Relaxed crystal structures

ScTe (P63/mmc), relaxed in PBEsol:
{"group": "P6_3/mmc", "cell": {"a": 4.064, "c": 13.619}, "sites": [["Sc", "4f", "1/3", "2/3", 0.6186], ["Te", "2a", 0, 0, 0], ["Te", "2c", "1/3", "2/3", 0.25]]}

CoTe (P63/mmc), relaxed in r2SCAN+rVV10:
{"group": "P6_3/mmc", "cell": {"a": 3.995, "c": 5.304}, "sites": [["Co", "2a", 0, 0, 0], ["Te", "2c", "1/3", "2/3", 0.25]]}
